Relaxed structures: Sc(0001) on LaScO3(001) (orthorhombic perovskite structure)

The metal film is strained to fit the substrate, and the learned potential PET-MAD placed it. DFT then relaxed the substrate's upper half and the film's two nearest planes, with the rest of the film rigid.

The substrate's slab alone (16 La, 48 O and 16 Sc atoms), relaxed in r2SCAN+rVV10:
80
Lattice="5.7757 0 0 0 16.1427 0 0 0 31.0544" pbc="T T F"
O 3.713 4.114 5.5
O 3.713 8.003 5.502
O 3.713 12.186 5.5
O 3.713 16.075 5.502
O 0.271 2.022 5.806
O 0.271 10.094 5.806
La 2.684 2.023 6.149
La 2.684 10.095 6.149
La 2.697 6.058 6.321
La 2.697 14.129 6.321
Sc 5.529 0.083 6.372
Sc 5.529 3.96 6.371
Sc 5.529 8.155 6.372
Sc 5.529 12.032 6.371
O 0.149 6.058 6.53
O 0.149 14.13 6.53
O 1.63 0.295 7.516
O 1.631 3.757 7.514
O 1.63 8.366 7.516
O 1.631 11.828 7.514
O 4.667 0.357 8.128
O 4.666 3.684 8.126
O 4.667 8.428 8.128
O 4.666 11.755 8.126
O 3.124 6.056 8.607
O 3.124 14.128 8.607
Sc 2.877 -0.001 9.166
La 0.253 2.021 9.157
Sc 2.877 4.042 9.165
La 5.584 6.056 9.18
Sc 2.877 8.07 9.166
La 0.253 10.093 9.157
Sc 2.877 12.114 9.165
La 5.584 14.127 9.18
O 2.703 2.02 9.693
O 2.703 10.092 9.693
O 1.18 4.453 10.339
O 1.18 7.654 10.339
O 1.18 12.525 10.339
O 1.18 15.725 10.339
O 4.077 4.5 10.844
O 4.076 7.611 10.845
O 4.077 12.572 10.844
O 4.076 15.682 10.845
O 5.571 2.019 11.5
O 5.571 10.091 11.5
Sc 5.756 4.046 12.024
La 2.694 6.055 12.012
Sc 5.756 8.064 12.024
Sc 5.756 12.118 12.024
La 2.694 14.127 12.012
Sc 5.756 16.136 12.024
La 3.129 2.02 12.051
La 3.129 10.092 12.051
O 0.239 6.055 12.599
O 0.239 14.127 12.599
O 1.762 0.365 13.073
O 1.761 3.674 13.074
O 1.762 8.436 13.073
O 1.761 11.745 13.074
O 4.498 0.292 13.664
O 4.497 3.746 13.662
O 4.498 8.363 13.664
O 4.497 11.817 13.662
O 3.03 6.055 14.688
O 3.03 14.126 14.688
Sc 2.63 0.08 14.826
Sc 2.63 3.959 14.826
Sc 2.63 8.152 14.826
Sc 2.63 12.03 14.826
La 5.578 6.056 14.879
La 5.578 14.127 14.879
La 5.567 2.019 15.023
La 5.567 10.091 15.023
O 3.154 2.019 15.382
O 3.154 10.091 15.382
O 0.811 4.107 15.689
O 0.812 8.003 15.69
O 0.811 12.178 15.689
O 0.812 16.075 15.69

The strained film alone (40 Sc atoms), relaxed in r2SCAN+rVV10:
40
Lattice="5.7757 0 0 0 16.1427 0 0 0 31.0544" pbc="T T F"
Sc 5.556 0.357 17.72
Sc 2.668 1.972 17.72
Sc 5.556 3.586 17.72
Sc 2.668 5.2 17.72
Sc 5.556 6.815 17.72
Sc 2.668 8.429 17.72
Sc 5.556 10.043 17.72
Sc 2.668 11.657 17.72
Sc 5.556 13.272 17.72
Sc 2.668 14.886 17.72
Sc 3.686 0.362 20.275
Sc 0.798 1.976 20.275
Sc 3.686 3.59 20.275
Sc 0.798 5.204 20.275
Sc 3.686 6.819 20.275
Sc 0.798 8.433 20.275
Sc 3.686 10.047 20.275
Sc 0.798 11.662 20.275
Sc 3.686 13.276 20.275
Sc 0.798 14.89 20.275
Sc 5.582 0.366 22.894
Sc 2.694 1.98 22.894
Sc 5.582 3.595 22.894
Sc 2.694 5.209 22.894
Sc 5.582 6.823 22.894
Sc 2.694 8.438 22.894
Sc 5.582 10.052 22.894
Sc 2.694 11.666 22.894
Sc 5.582 13.28 22.894
Sc 2.694 14.895 22.894
Sc 3.656 0.366 25.487
Sc 0.768 1.981 25.487
Sc 3.656 3.595 25.487
Sc 0.768 5.209 25.487
Sc 3.656 6.823 25.487
Sc 0.768 8.438 25.487
Sc 3.656 10.052 25.487
Sc 0.768 11.666 25.487
Sc 3.656 13.28 25.487
Sc 0.768 14.895 25.487
